Relaxed structures from a DFT study of Cu at the coincidence interface of Mo(110) with Al-terminated α-Al2O3(0001)

They can include metastable forms and reference structures, such as a clean host or a free molecule. Learned potentials proposed many of the starting structures, and made any amorphous part.

A periodic cell (Al32CuMo70O48), relaxed in r2SCAN with the first 27 atoms held:
151
Lattice="6.3667 5.1451 0 -5.4572 7.7176 0 0.1768 0.0924 24.0714" pbc="T T T"
O 5.239 6.445 20.442
O 1.099 3.025 20.467
O 3.167 4.872 20.519
O 0.704 5.77 20.513
O -1.648 6.896 20.548
O 0.429 8.667 20.546
O -2.083 9.647 20.523
O 0.149 11.355 20.457
O -1.373 4.248 20.568
O 2.981 7.551 20.59
O -4.165 8.044 20.561
O 2.474 10.257 20.609
Al -0.515 2.808 21.089
Al 4.003 3.462 21.083
Al -3.272 6.664 21.111
Al 1.34 7.282 21.09
Mo -1.256 5.036 23.339
Mo 3.264 7.663 23.337
Mo 2.335 2.534 23.378
Mo 1.412 5.126 23.393
Mo -4.881 7.73 23.399
Mo 2.358 10.253 23.37
Mo 4.191 5.142 23.454
Mo -2.11 7.685 23.47
Mo -0.348 10.283 23.501
Mo 0.545 7.733 23.584
Mo -0.367 2.527 23.663
Mo 1.316 1.164 1.513
Mo 3.092 3.748 1.48
Mo -2.369 3.763 1.493
Mo 0.396 3.777 1.537
Mo -3.244 6.32 1.474
Mo -0.535 6.309 1.527
Mo 2.202 6.333 1.498
Mo -1.451 8.918 1.54
Mo 1.32 8.9 1.532
Mo 0.401 11.47 1.487
Mo 4.9 6.299 1.567
Mo -0.521 2.476 3.745
Mo 2.207 2.473 3.75
Mo -1.438 5.043 3.736
Mo 1.301 5.042 3.742
Mo 4.026 5.041 3.739
Mo -5.062 7.616 3.746
Mo -2.339 7.615 3.749
Mo 0.389 7.618 3.75
Mo -0.524 10.196 3.74
Mo 2.207 10.195 3.742
Mo 3.111 7.628 3.755
Mo 1.297 1.198 5.959
Mo -2.335 3.768 5.968
Mo 0.395 3.778 5.969
Mo 3.135 3.775 5.981
Mo -3.235 6.34 5.966
Mo -0.504 6.348 5.968
Mo 2.215 6.342 5.963
Mo 4.929 6.341 5.965
Mo -1.43 8.918 5.971
Mo 1.296 8.914 5.985
Mo 0.401 11.478 5.967
Mo -0.514 2.495 8.179
Mo 2.248 2.506 8.185
Mo -1.42 5.066 8.196
Mo 1.317 5.078 8.197
Mo 4.034 5.061 8.169
Mo -5.07 7.648 8.154
Mo -2.323 7.629 8.174
Mo 0.406 7.642 8.167
Mo 3.122 7.626 8.208
Mo -0.5 10.204 8.216
Mo 2.215 10.196 8.201
Mo 1.247 1.189 10.331
Mo 0.48 11.586 10.333
Mo -2.331 3.782 10.396
Mo 0.494 3.807 10.377
Mo 2.228 6.328 10.367
Mo -3.219 6.398 10.424
Mo -0.496 6.38 10.407
Mo -1.433 8.877 10.399
Mo 3.149 3.761 10.459
Mo 4.926 6.355 10.461
Mo 1.335 8.928 10.493
Cu -0.482 10.404 12.206
Mo 2.152 2.001 12.403
Mo -0.477 2.623 12.351
Mo -1.37 5.053 12.373
Mo 2.38 10.374 12.451
Al 2.949 7.712 12.857
Al 6.047 5.087 13.128
Al 1.675 4.664 13.157
Al -1.018 8.333 13.328
O 0.458 1.56 13.915
O 0.006 4.356 13.942
O 2.302 6.223 13.872
O 4.412 7.624 13.936
O -2.349 5.581 14.034
O -0.23 6.966 14.044
O -2.677 8.352 14.017
O 1.885 8.797 13.964
O 1.591 11.565 14.001
O 2.437 3.271 14.083
O 4.579 4.971 14.074
O -0.456 9.9 14.119
Al 4.043 3.507 14.978
Al -3.274 6.804 14.974
Al 1.274 7.345 14.982
Al -0.566 2.883 15.056
Al 3.781 6.199 15.239
Al -0.853 5.66 15.302
Al 1.022 10.083 15.292
Al 1.929 1.786 15.355
O -4.107 7.938 16.147
O 0.883 3.045 16.197
O -1.376 4.081 16.155
O 3.182 4.693 16.158
O 0.75 5.942 16.155
O 5.3 6.625 16.178
O -1.845 6.931 16.219
O 2.743 7.514 16.166
O 0.479 8.522 16.195
O -1.985 9.839 16.225
O 2.562 10.483 16.189
O 0.012 11.376 16.22
Al 1.614 4.589 17.063
Al 6.143 5.214 17.058
Al -1.124 8.442 17.099
Al 3.411 9.073 17.052
Al -0.448 2.831 17.626
Al 4.098 3.464 17.581
Al -3.189 6.676 17.597
Al 1.36 7.338 17.579
O 0.409 1.417 18.343
O 0.213 4.388 18.349
O 4.758 5.021 18.331
O 2.475 3.376 18.359
O -2.342 5.294 18.401
O 2.219 5.954 18.368
O -0.259 7.211 18.385
O 4.292 7.886 18.378
O -2.527 8.224 18.38
O 2.041 8.869 18.384
O -0.52 9.769 18.378
O 1.57 11.713 18.384
Al 1.909 1.758 19.402
Al -0.794 5.643 19.417
Al 3.759 6.282 19.389
Al 1.002 10.107 19.42
Al 1.65 4.522 19.635
Al 6.166 5.147 19.639
Al -1.104 8.384 19.683
Al 3.472 9.049 19.68

A periodic cell (Al32CuMo70O48), relaxed in r2SCAN with the first 27 atoms held:
151
Lattice="6.3667 5.1451 0 -5.4572 7.7176 0 0.1768 0.0924 24.0714" pbc="T T T"
O 5.239 6.445 20.442
O 1.099 3.025 20.467
O 3.167 4.872 20.519
O 0.704 5.77 20.513
O -1.648 6.896 20.548
O 0.429 8.667 20.546
O -2.083 9.647 20.523
O 0.149 11.355 20.457
O -1.373 4.248 20.568
O 2.981 7.551 20.59
O -4.165 8.044 20.561
O 2.474 10.257 20.609
Al -0.515 2.808 21.089
Al 4.003 3.462 21.083
Al -3.272 6.664 21.111
Al 1.34 7.282 21.09
Mo -1.256 5.036 23.339
Mo 3.264 7.663 23.337
Mo 2.335 2.534 23.378
Mo 1.412 5.126 23.393
Mo -4.881 7.73 23.399
Mo 2.358 10.253 23.37
Mo 4.191 5.142 23.454
Mo -2.11 7.685 23.47
Mo -0.348 10.283 23.501
Mo 0.545 7.733 23.584
Mo -0.367 2.527 23.663
Mo 1.305 1.15 1.514
Mo 3.081 3.735 1.481
Mo -2.381 3.751 1.494
Mo 0.386 3.765 1.539
Mo -3.254 6.308 1.473
Mo -0.545 6.297 1.525
Mo 2.192 6.32 1.498
Mo -1.462 8.905 1.54
Mo 1.309 8.888 1.535
Mo 0.39 11.458 1.489
Mo 4.888 6.287 1.565
Mo -0.542 2.454 3.745
Mo 2.187 2.451 3.749
Mo -1.458 5.023 3.737
Mo 1.28 5.023 3.742
Mo 4.006 5.02 3.74
Mo -5.082 7.593 3.747
Mo -2.359 7.592 3.749
Mo -0.544 10.175 3.744
Mo 2.186 10.175 3.744
Mo 0.37 7.595 3.751
Mo 3.092 7.604 3.755
Mo 1.269 1.157 5.96
Mo -2.37 3.738 5.968
Mo 0.362 3.746 5.965
Mo 3.1 3.742 5.976
Mo -3.271 6.31 5.968
Mo -0.539 6.319 5.969
Mo 2.184 6.309 5.968
Mo 4.903 6.305 5.965
Mo -1.459 8.883 5.971
Mo 1.264 8.882 5.981
Mo 0.367 11.443 5.974
Mo 2.198 2.443 8.162
Mo -0.549 2.456 8.153
Mo -1.457 5.034 8.186
Mo 1.275 5.045 8.194
Mo 3.993 5.01 8.175
Mo -5.125 7.58 8.182
Mo -2.364 7.585 8.19
Mo 0.371 7.602 8.174
Mo 3.082 7.589 8.203
Mo -0.543 10.157 8.217
Mo 2.17 10.165 8.201
Mo 1.209 1.109 10.331
Mo 3.058 3.634 10.421
Mo -2.369 3.757 10.377
Mo 0.425 3.759 10.353
Mo -3.267 6.336 10.409
Mo -0.532 6.341 10.429
Mo 2.193 6.273 10.394
Mo 4.923 6.352 10.39
Mo -1.466 8.874 10.443
Mo 0.4 11.437 10.44
Mo 1.282 8.876 10.494
Cu 3.969 5.024 12.21
Mo -0.516 2.574 12.326
Mo 2.116 1.97 12.381
Mo -1.432 5.006 12.378
Mo 2.259 10.267 12.413
Al 2.941 7.656 12.857
Al 1.626 4.674 13.17
Al 6.213 5.103 13.192
Al -0.935 8.466 13.287
O 0.456 1.575 13.948
O 2.303 6.214 13.944
O 4.411 7.623 13.939
O 2.453 3.274 14.049
O -0.001 4.372 13.951
O -0.21 7.043 14.035
O -2.642 8.382 13.989
O 1.929 8.793 13.958
O 1.653 11.542 14.004
O 4.635 4.984 14.072
O -2.276 5.583 14.072
O -0.387 9.953 14.09
Al 4.072 3.476 14.948
Al -3.215 6.813 14.959
Al 1.271 7.373 14.997
Al -0.562 2.897 15.055
Al 1.945 1.796 15.343
Al -0.83 5.683 15.286
Al 3.77 6.217 15.287
Al 1.028 10.107 15.296
O 3.195 4.687 16.144
O -4.089 7.942 16.129
O 0.897 3.053 16.189
O -1.358 4.084 16.171
O 0.757 5.958 16.163
O 5.307 6.63 16.181
O -1.823 6.946 16.225
O 2.751 7.531 16.184
O 0.5 8.544 16.212
O -1.969 9.847 16.213
O 2.577 10.492 16.195
O 0.024 11.401 16.213
Al 1.621 4.594 17.058
Al 6.163 5.224 17.058
Al -1.113 8.453 17.096
Al 3.422 9.089 17.058
Al -0.446 2.844 17.621
Al 4.105 3.476 17.568
Al -3.179 6.681 17.587
Al 1.366 7.349 17.588
O 0.414 1.426 18.337
O 4.765 5.028 18.329
O 2.482 3.382 18.355
O 0.221 4.394 18.35
O -2.336 5.3 18.404
O 2.226 5.958 18.366
O -0.252 7.218 18.391
O 4.298 7.891 18.384
O -2.522 8.232 18.377
O 2.047 8.877 18.393
O -0.517 9.78 18.375
O 1.578 11.723 18.382
Al 1.912 1.762 19.397
Al -0.791 5.645 19.415
Al 3.762 6.285 19.387
Al 1.004 10.11 19.418
Al 1.652 4.523 19.632
Al 6.167 5.148 19.638
Al -1.103 8.386 19.681
Al 3.474 9.05 19.681

A periodic cell (Al32CuMo70O48), relaxed in r2SCAN with the first 27 atoms held:
151
Lattice="6.3667 5.1451 0 -5.4572 7.7176 0 0.1768 0.0924 24.0714" pbc="T T T"
O 5.239 6.445 20.442
O 1.099 3.025 20.467
O 3.167 4.872 20.519
O 0.704 5.77 20.513
O -1.648 6.896 20.548
O 0.429 8.667 20.546
O -2.083 9.647 20.523
O 0.149 11.355 20.457
O -1.373 4.248 20.568
O 2.981 7.551 20.59
O -4.165 8.044 20.561
O 2.474 10.257 20.609
Al -0.515 2.808 21.089
Al 4.003 3.462 21.083
Al -3.272 6.664 21.111
Al 1.34 7.282 21.09
Mo -1.256 5.036 23.339
Mo 3.264 7.663 23.337
Mo 2.335 2.534 23.378
Mo 1.412 5.126 23.393
Mo -4.881 7.73 23.399
Mo 2.358 10.253 23.37
Mo 4.191 5.142 23.454
Mo -2.11 7.685 23.47
Mo -0.348 10.283 23.501
Mo 0.545 7.733 23.584
Mo -0.367 2.527 23.663
Mo 1.293 1.128 1.512
Mo -2.393 3.729 1.492
Mo 0.375 3.743 1.54
Mo 3.07 3.714 1.479
Mo -3.266 6.287 1.47
Mo -0.558 6.273 1.521
Mo 2.18 6.298 1.496
Mo -1.474 8.883 1.537
Mo 1.297 8.867 1.536
Mo 0.379 11.437 1.489
Mo 4.878 6.266 1.56
Mo -0.562 2.413 3.741
Mo 2.168 2.411 3.747
Mo -1.479 4.983 3.732
Mo 1.261 4.981 3.738
Mo 3.987 4.981 3.738
Mo -5.102 7.556 3.743
Mo -2.379 7.554 3.746
Mo 0.349 7.556 3.747
Mo -0.565 10.135 3.74
Mo 2.166 10.134 3.74
Mo 3.072 7.562 3.751
Mo 1.233 1.103 5.957
Mo -2.398 3.665 5.962
Mo 0.339 3.674 5.96
Mo 3.075 3.679 5.973
Mo 2.155 6.243 5.962
Mo 4.875 6.238 5.966
Mo -3.31 6.255 5.96
Mo -0.57 6.252 5.955
Mo -1.493 8.826 5.969
Mo 1.231 8.822 5.977
Mo 0.333 11.386 5.968
Mo -1.511 4.932 8.133
Mo -0.591 2.36 8.178
Mo 2.172 2.372 8.189
Mo 1.249 4.945 8.17
Mo 3.96 4.938 8.177
Mo -5.168 7.521 8.195
Mo -2.414 7.525 8.162
Mo 0.331 7.526 8.152
Mo 3.048 7.496 8.198
Mo -0.589 10.089 8.222
Mo 2.125 10.089 8.176
Mo 0.382 3.661 10.326
Mo -3.318 6.244 10.346
Mo -0.651 6.174 10.271
Mo 1.178 1.029 10.37
Mo -2.433 3.644 10.367
Mo 2.152 6.175 10.388
Mo 0.339 11.363 10.421
Mo 3.052 3.623 10.469
Mo 4.843 6.2 10.491
Mo -1.511 8.792 10.475
Mo 1.247 8.825 10.47
Cu 0.466 7.055 12.203
Mo -0.537 2.553 12.345
Mo -1.495 4.957 12.328
Mo 2.061 1.989 12.391
Mo 2.206 10.256 12.392
Al 2.975 7.656 12.858
Al 1.7 4.714 13.157
Al 6.073 5.104 13.155
Al -1.005 8.608 13.357
O 0.453 1.606 13.945
O 0.022 4.411 13.905
O 1.652 11.593 13.948
O 2.474 3.304 14.036
O -2.218 5.668 14.039
O 2.338 6.243 13.967
O 4.424 7.665 13.957
O -2.663 8.43 14.02
O 1.978 8.839 13.984
O 4.609 5.033 14.09
O -0.171 7.179 14.073
O -0.363 10.036 14.108
Al 4.075 3.552 14.946
Al -3.222 6.842 14.934
Al -0.538 2.937 15.048
Al 1.334 7.424 15.039
Al -0.819 5.711 15.28
Al 3.809 6.231 15.278
Al 1.035 10.154 15.312
Al 1.951 1.823 15.358
O -4.083 7.961 16.134
O 0.911 3.088 16.186
O -1.346 4.122 16.155
O 3.203 4.716 16.165
O 0.768 5.992 16.155
O 5.328 6.673 16.196
O -1.81 6.98 16.211
O 2.778 7.555 16.205
O 0.521 8.584 16.227
O -1.956 9.875 16.213
O 2.596 10.526 16.179
O 0.035 11.432 16.229
Al 1.626 4.622 17.061
Al 6.169 5.247 17.062
Al -1.103 8.478 17.097
Al 3.441 9.118 17.058
Al -0.439 2.851 17.619
Al 4.108 3.494 17.568
Al -3.174 6.705 17.575
Al 1.377 7.372 17.607
O 0.423 1.439 18.34
O 0.224 4.407 18.347
O 4.77 5.044 18.334
O 2.486 3.394 18.358
O -2.331 5.318 18.395
O 2.227 5.973 18.372
O -0.246 7.231 18.392
O 4.307 7.91 18.388
O -2.515 8.245 18.375
O 2.057 8.898 18.396
O -0.514 9.794 18.379
O 1.587 11.734 18.384
Al 1.915 1.768 19.397
Al -0.79 5.651 19.413
Al 3.766 6.29 19.389
Al 1.007 10.118 19.417
Al 1.652 4.524 19.634
Al 6.169 5.15 19.639
Al -1.102 8.389 19.681
Al 3.476 9.054 19.682

A periodic cell (Al32CuMo70O48), relaxed in r2SCAN with the first 27 atoms held:
151
Lattice="6.3667 5.1451 0 -5.4572 7.7176 0 0.1768 0.0924 24.0714" pbc="T T T"
O 5.239 6.445 20.442
O 1.099 3.025 20.467
O 3.167 4.872 20.519
O 0.704 5.77 20.513
O -1.648 6.896 20.548
O 0.429 8.667 20.546
O -2.083 9.647 20.523
O 0.149 11.355 20.457
O -1.373 4.248 20.568
O 2.981 7.551 20.59
O -4.165 8.044 20.561
O 2.474 10.257 20.609
Al -0.515 2.808 21.089
Al 4.003 3.462 21.083
Al -3.272 6.664 21.111
Al 1.34 7.282 21.09
Mo -1.256 5.036 23.339
Mo 3.264 7.663 23.337
Mo 2.335 2.534 23.378
Mo 1.412 5.126 23.393
Mo -4.881 7.73 23.399
Mo 2.358 10.253 23.37
Mo 4.191 5.142 23.454
Mo -2.11 7.685 23.47
Mo -0.348 10.283 23.501
Mo 0.545 7.733 23.584
Mo -0.367 2.527 23.663
Mo 1.295 1.133 1.513
Mo -2.391 3.734 1.492
Mo 0.376 3.749 1.54
Mo 3.07 3.719 1.48
Mo -3.264 6.292 1.471
Mo -0.556 6.279 1.521
Mo 2.182 6.303 1.497
Mo -1.472 8.888 1.537
Mo 1.299 8.872 1.536
Mo 0.38 11.443 1.488
Mo 4.879 6.271 1.561
Mo -0.558 2.424 3.744
Mo 2.168 2.422 3.748
Mo -1.475 4.991 3.735
Mo 1.262 4.992 3.739
Mo 3.988 4.991 3.737
Mo -5.101 7.567 3.744
Mo -2.378 7.563 3.746
Mo 0.35 7.565 3.747
Mo -0.564 10.145 3.741
Mo 2.169 10.144 3.737
Mo 3.076 7.572 3.753
Mo 1.235 1.118 5.962
Mo -2.388 3.683 5.964
Mo 0.34 3.691 5.967
Mo 3.07 3.702 5.977
Mo -3.3 6.262 5.956
Mo -0.564 6.266 5.962
Mo 2.159 6.26 5.964
Mo 4.878 6.258 5.97
Mo -1.496 8.841 5.966
Mo 1.236 8.83 5.972
Mo 0.334 11.403 5.962
Mo 2.118 10.077 8.141
Mo -0.585 2.385 8.196
Mo 2.16 2.398 8.198
Mo -1.47 4.957 8.171
Mo 1.243 4.986 8.201
Mo 3.965 4.958 8.18
Mo -5.16 7.538 8.183
Mo -2.393 7.538 8.159
Mo 0.323 7.536 8.158
Mo 3.059 7.517 8.206
Mo -0.589 10.116 8.194
Mo -3.331 6.154 10.221
Mo 1.169 1.025 10.362
Mo -2.426 3.66 10.4
Mo 0.392 3.721 10.37
Mo 2.143 6.234 10.368
Mo -0.601 6.27 10.445
Mo -1.499 8.843 10.407
Mo 1.198 8.79 10.441
Mo 0.336 11.359 10.433
Mo 3.055 3.663 10.464
Mo 4.875 6.212 10.495
Cu -2.758 7.373 12.178
Mo 2.089 2.104 12.394
Mo -0.495 2.555 12.36
Mo -1.521 4.958 12.395
Mo 2.074 10.261 12.367
Al 2.979 7.673 12.84
Al 1.651 4.737 13.139
Al 6.08 5.1 13.157
Al -0.847 8.518 13.309
O 0.003 4.385 13.904
O 2.325 6.248 13.888
O 1.935 8.817 13.915
O 0.476 1.599 13.974
O 2.466 3.329 14.034
O 4.425 7.658 13.952
O -2.595 8.402 14.007
O 1.648 11.589 13.991
O 4.611 5.025 14.083
O -2.231 5.627 14.114
O -0.172 7.088 14.064
O -0.353 10.016 14.075
Al 4.077 3.54 14.931
Al -3.228 6.806 14.997
Al 1.314 7.396 14.992
Al -0.543 2.929 15.06
Al -0.806 5.727 15.292
Al 3.808 6.225 15.257
Al 1.023 10.145 15.324
Al 1.942 1.812 15.351
O -4.081 7.959 16.142
O 0.914 3.081 16.189
O -1.339 4.116 16.172
O 3.203 4.712 16.152
O 0.783 5.98 16.159
O 5.321 6.663 16.194
O -1.816 6.967 16.245
O 2.771 7.552 16.165
O 0.516 8.57 16.207
O -1.957 9.866 16.192
O 2.582 10.509 16.195
O 0.029 11.423 16.225
Al 1.633 4.613 17.061
Al 6.165 5.247 17.063
Al -1.103 8.475 17.095
Al 3.439 9.102 17.056
Al -0.44 2.854 17.62
Al 4.108 3.493 17.562
Al -3.168 6.701 17.608
Al 1.374 7.361 17.585
O 0.42 1.438 18.34
O 4.769 5.039 18.332
O 2.488 3.391 18.355
O 0.228 4.405 18.351
O -2.332 5.31 18.407
O 2.231 5.971 18.367
O -0.245 7.23 18.389
O 4.303 7.903 18.384
O -2.516 8.249 18.382
O 2.054 8.887 18.388
O -0.514 9.792 18.371
O 1.585 11.732 18.386
Al 1.914 1.767 19.4
Al -0.787 5.649 19.416
Al 3.764 6.289 19.388
Al 1.006 10.114 19.417
Al 1.653 4.525 19.633
Al 6.167 5.149 19.641
Al -1.102 8.388 19.682
Al 3.475 9.052 19.681

A periodic cell (Al32CuMo69O48), relaxed in r2SCAN with the first 27 atoms held:
150
Lattice="6.3667 5.1451 0 -5.4572 7.7176 0 0.1768 0.0924 24.0714" pbc="T T T"
O 5.239 6.445 20.442
O 1.099 3.025 20.467
O 3.167 4.872 20.519
O 0.704 5.77 20.513
O -1.648 6.896 20.548
O 0.429 8.667 20.546
O -2.083 9.647 20.523
O 0.149 11.355 20.457
O -1.373 4.248 20.568
O 2.981 7.551 20.59
O -4.165 8.044 20.561
O 2.474 10.257 20.609
Al -0.515 2.808 21.089
Al 4.003 3.462 21.083
Al -3.272 6.664 21.111
Al 1.34 7.282 21.09
Mo -1.256 5.036 23.339
Mo 3.264 7.663 23.337
Mo 2.335 2.534 23.378
Mo 1.412 5.126 23.393
Mo -4.881 7.73 23.399
Mo 2.358 10.253 23.37
Mo 4.191 5.142 23.454
Mo -2.11 7.685 23.47
Mo -0.348 10.283 23.501
Mo 0.545 7.733 23.584
Mo -0.367 2.527 23.663
Mo 1.297 1.15 1.522
Mo -2.388 3.75 1.5
Mo 3.074 3.736 1.488
Mo 0.376 3.766 1.549
Mo -3.262 6.308 1.482
Mo -0.553 6.298 1.534
Mo 2.185 6.319 1.506
Mo -1.47 8.905 1.547
Mo 1.301 8.888 1.543
Mo 0.382 11.459 1.495
Mo 4.881 6.29 1.571
Mo -0.559 2.46 3.76
Mo 2.167 2.452 3.764
Mo -1.473 5.028 3.76
Mo 1.265 5.024 3.757
Mo 3.99 5.023 3.755
Mo -5.098 7.597 3.762
Mo -2.376 7.598 3.763
Mo 0.355 7.595 3.764
Mo 3.079 7.607 3.774
Mo -0.561 10.176 3.759
Mo 2.173 10.177 3.756
Mo 1.236 1.171 5.983
Mo -2.391 3.737 5.998
Mo 0.339 3.74 5.995
Mo 3.077 3.75 5.998
Mo -3.298 6.308 5.992
Mo -0.569 6.314 5.988
Mo 2.155 6.315 5.993
Mo 4.878 6.306 5.995
Mo -1.485 8.883 5.989
Mo 1.243 8.886 6.007
Mo 0.342 11.448 5.989
Mo -0.597 2.456 8.23
Mo 2.171 2.454 8.205
Mo -1.488 5.025 8.23
Mo 1.248 5.041 8.221
Mo 3.961 5.016 8.199
Mo -5.168 7.589 8.21
Mo -2.404 7.6 8.196
Mo 0.329 7.608 8.21
Mo 3.061 7.589 8.246
Mo -0.581 10.17 8.229
Mo 2.149 10.168 8.24
Mo 1.165 1.079 10.37
Mo 0.436 3.762 10.392
Mo -3.317 6.336 10.397
Mo -0.583 6.322 10.447
Mo 2.158 6.303 10.398
Mo 1.157 8.824 10.449
Mo 0.334 11.406 10.386
Mo 3.072 3.688 10.483
Mo -2.453 3.785 10.503
Mo 4.849 6.289 10.493
Mo -1.5 8.881 10.474
Mo 2.122 1.96 12.397
Mo -0.504 2.603 12.367
Mo -1.37 5.022 12.409
Cu 2.073 10.241 12.412
Al 2.966 7.755 12.913
Al 1.695 4.67 13.175
Al 6.12 5.104 13.205
Al -0.916 8.461 13.303
O 0.467 1.579 13.946
O 0.053 4.346 13.949
O 2.331 6.226 13.863
O 1.886 8.782 13.93
O 1.676 11.549 13.909
O 2.479 3.266 14.034
O -0.197 7.029 14.026
O 4.432 7.644 13.966
O -2.628 8.378 13.977
O 4.612 4.996 14.06
O -2.212 5.574 14.066
O -0.395 9.959 14.07
Al 4.096 3.5 14.922
Al -3.222 6.788 14.903
Al 1.288 7.363 14.975
Al -0.534 2.897 15.074
Al 3.805 6.199 15.248
Al 1.056 10.098 15.213
Al 1.966 1.783 15.349
Al -0.816 5.689 15.298
O 3.204 4.685 16.137
O 0.779 5.95 16.149
O -4.079 7.926 16.113
O 0.921 3.045 16.195
O -1.336 4.085 16.178
O 5.323 6.631 16.186
O -1.818 6.948 16.212
O 2.768 7.52 16.159
O 0.512 8.535 16.194
O -1.954 9.845 16.207
O 2.59 10.483 16.155
O 0.044 11.39 16.195
Al 6.17 5.21 17.042
Al 3.426 9.085 17.037
Al 1.637 4.59 17.055
Al -1.097 8.452 17.081
Al 4.115 3.468 17.547
Al -0.44 2.836 17.624
Al -3.174 6.683 17.559
Al 1.374 7.348 17.568
O 0.422 1.42 18.338
O 0.229 4.391 18.349
O 4.772 5.022 18.322
O 2.494 3.381 18.355
O -2.335 5.301 18.394
O 2.23 5.958 18.362
O -0.244 7.214 18.384
O 4.302 7.888 18.383
O -2.515 8.23 18.371
O 2.054 8.876 18.381
O -0.511 9.776 18.372
O 1.588 11.717 18.375
Al 1.918 1.762 19.39
Al -0.79 5.646 19.406
Al 3.766 6.283 19.378
Al 1.008 10.112 19.406
Al 1.654 4.523 19.628
Al 6.17 5.149 19.628
Al -1.101 8.385 19.671
Al 3.475 9.05 19.671

A periodic cell (Al32CuMo69O48), relaxed in r2SCAN with the first 27 atoms held:
150
Lattice="6.3667 5.1451 0 -5.4572 7.7176 0 0.1768 0.0924 24.0714" pbc="T T T"
O 5.239 6.445 20.442
O 1.099 3.025 20.467
O 3.167 4.872 20.519
O 0.704 5.77 20.513
O -1.648 6.896 20.548
O 0.429 8.667 20.546
O -2.083 9.647 20.523
O 0.149 11.355 20.457
O -1.373 4.248 20.568
O 2.981 7.551 20.59
O -4.165 8.044 20.561
O 2.474 10.257 20.609
Al -0.515 2.808 21.089
Al 4.003 3.462 21.083
Al -3.272 6.664 21.111
Al 1.34 7.282 21.09
Mo -1.256 5.036 23.339
Mo 3.264 7.663 23.337
Mo 2.335 2.534 23.378
Mo 1.412 5.126 23.393
Mo -4.881 7.73 23.399
Mo 2.358 10.253 23.37
Mo 4.191 5.142 23.454
Mo -2.11 7.685 23.47
Mo -0.348 10.283 23.501
Mo 0.545 7.733 23.584
Mo -0.367 2.527 23.663
Mo 1.319 1.158 1.522
Mo 3.096 3.743 1.487
Mo -2.363 3.759 1.503
Mo 0.402 3.773 1.542
Mo -3.239 6.315 1.478
Mo -0.53 6.305 1.531
Mo 2.209 6.328 1.503
Mo -1.448 8.913 1.545
Mo 1.324 8.893 1.538
Mo 0.405 11.464 1.494
Mo 4.906 6.294 1.572
Mo -1.427 5.031 3.749
Mo -0.512 2.46 3.764
Mo 2.216 2.462 3.761
Mo 1.308 5.03 3.754
Mo 4.035 5.033 3.75
Mo -5.05 7.604 3.757
Mo -2.329 7.605 3.763
Mo 0.401 7.607 3.761
Mo 3.123 7.616 3.767
Mo -0.512 10.186 3.755
Mo 2.22 10.186 3.752
Mo 1.316 1.181 5.981
Mo -2.318 3.753 5.988
Mo 0.412 3.758 5.99
Mo 3.146 3.757 5.997
Mo -3.222 6.325 5.986
Mo -0.489 6.333 5.986
Mo 2.24 6.322 5.984
Mo 4.959 6.323 5.984
Mo -1.416 8.903 5.986
Mo 1.313 8.896 5.996
Mo 0.414 11.465 5.988
Mo -0.496 2.459 8.211
Mo 2.247 2.474 8.223
Mo -1.392 5.044 8.211
Mo 4.059 5.031 8.213
Mo 1.333 5.057 8.219
Mo -5.056 7.611 8.202
Mo -2.296 7.615 8.202
Mo 0.431 7.627 8.177
Mo 3.151 7.603 8.224
Mo -0.484 10.18 8.222
Mo 2.235 10.184 8.213
Mo 1.282 1.148 10.385
Mo -2.308 3.762 10.423
Mo 0.511 3.812 10.412
Mo 3.238 3.798 10.421
Mo 2.265 6.301 10.379
Mo -3.2 6.373 10.398
Mo -0.486 6.395 10.416
Mo -1.417 8.918 10.381
Mo 0.473 11.481 10.448
Mo 4.997 6.33 10.512
Mo 1.347 8.917 10.487
Cu 2.461 2.224 12.314
Mo -0.404 2.662 12.373
Mo -1.391 5.073 12.395
Mo 2.328 10.351 12.426
Al 2.985 7.699 12.874
Al 1.678 4.668 13.193
Al 6.078 5.168 13.248
Al -1.062 8.47 13.354
O 0.005 4.356 13.923
O 2.288 6.239 13.859
O 1.906 8.806 13.911
O 0.387 1.602 13.995
O 2.48 3.28 14
O -0.26 7.021 13.995
O 4.405 7.647 13.956
O -2.701 8.328 14.041
O 1.597 11.573 13.972
O 4.565 5.007 14.073
O -2.332 5.56 14.066
O -0.417 9.945 14.081
Al 4.052 3.502 14.92
Al 1.246 7.368 14.95
Al -3.263 6.824 14.959
Al -0.575 2.873 15.074
Al 1.925 1.788 15.248
Al -0.868 5.678 15.302
Al 3.77 6.208 15.261
Al 0.994 10.106 15.278
O 3.171 4.693 16.143
O 0.742 5.95 16.128
O -4.116 7.937 16.146
O 0.89 3.051 16.177
O -1.374 4.087 16.165
O 5.276 6.637 16.216
O -1.846 6.931 16.232
O 2.725 7.528 16.152
O 0.471 8.531 16.18
O -1.998 9.851 16.196
O 2.547 10.484 16.177
O 0.004 11.397 16.208
Al 1.602 4.583 17.041
Al 3.401 9.085 17.041
Al 6.141 5.22 17.054
Al -1.143 8.46 17.076
Al 4.083 3.471 17.544
Al -0.454 2.831 17.62
Al -3.199 6.687 17.58
Al 1.352 7.344 17.562
O 0.405 1.421 18.349
O 0.21 4.391 18.345
O 4.753 5.019 18.331
O 2.471 3.378 18.356
O -2.352 5.301 18.401
O 2.213 5.959 18.359
O -0.26 7.214 18.382
O 4.286 7.891 18.383
O -2.53 8.23 18.379
O 2.034 8.872 18.38
O -0.528 9.777 18.366
O 1.567 11.713 18.387
Al 1.91 1.765 19.388
Al -0.796 5.646 19.404
Al 3.758 6.284 19.376
Al 0.998 10.113 19.404
Al 1.65 4.525 19.623
Al 6.165 5.149 19.633
Al -1.104 8.385 19.669
Al 3.471 9.051 19.671
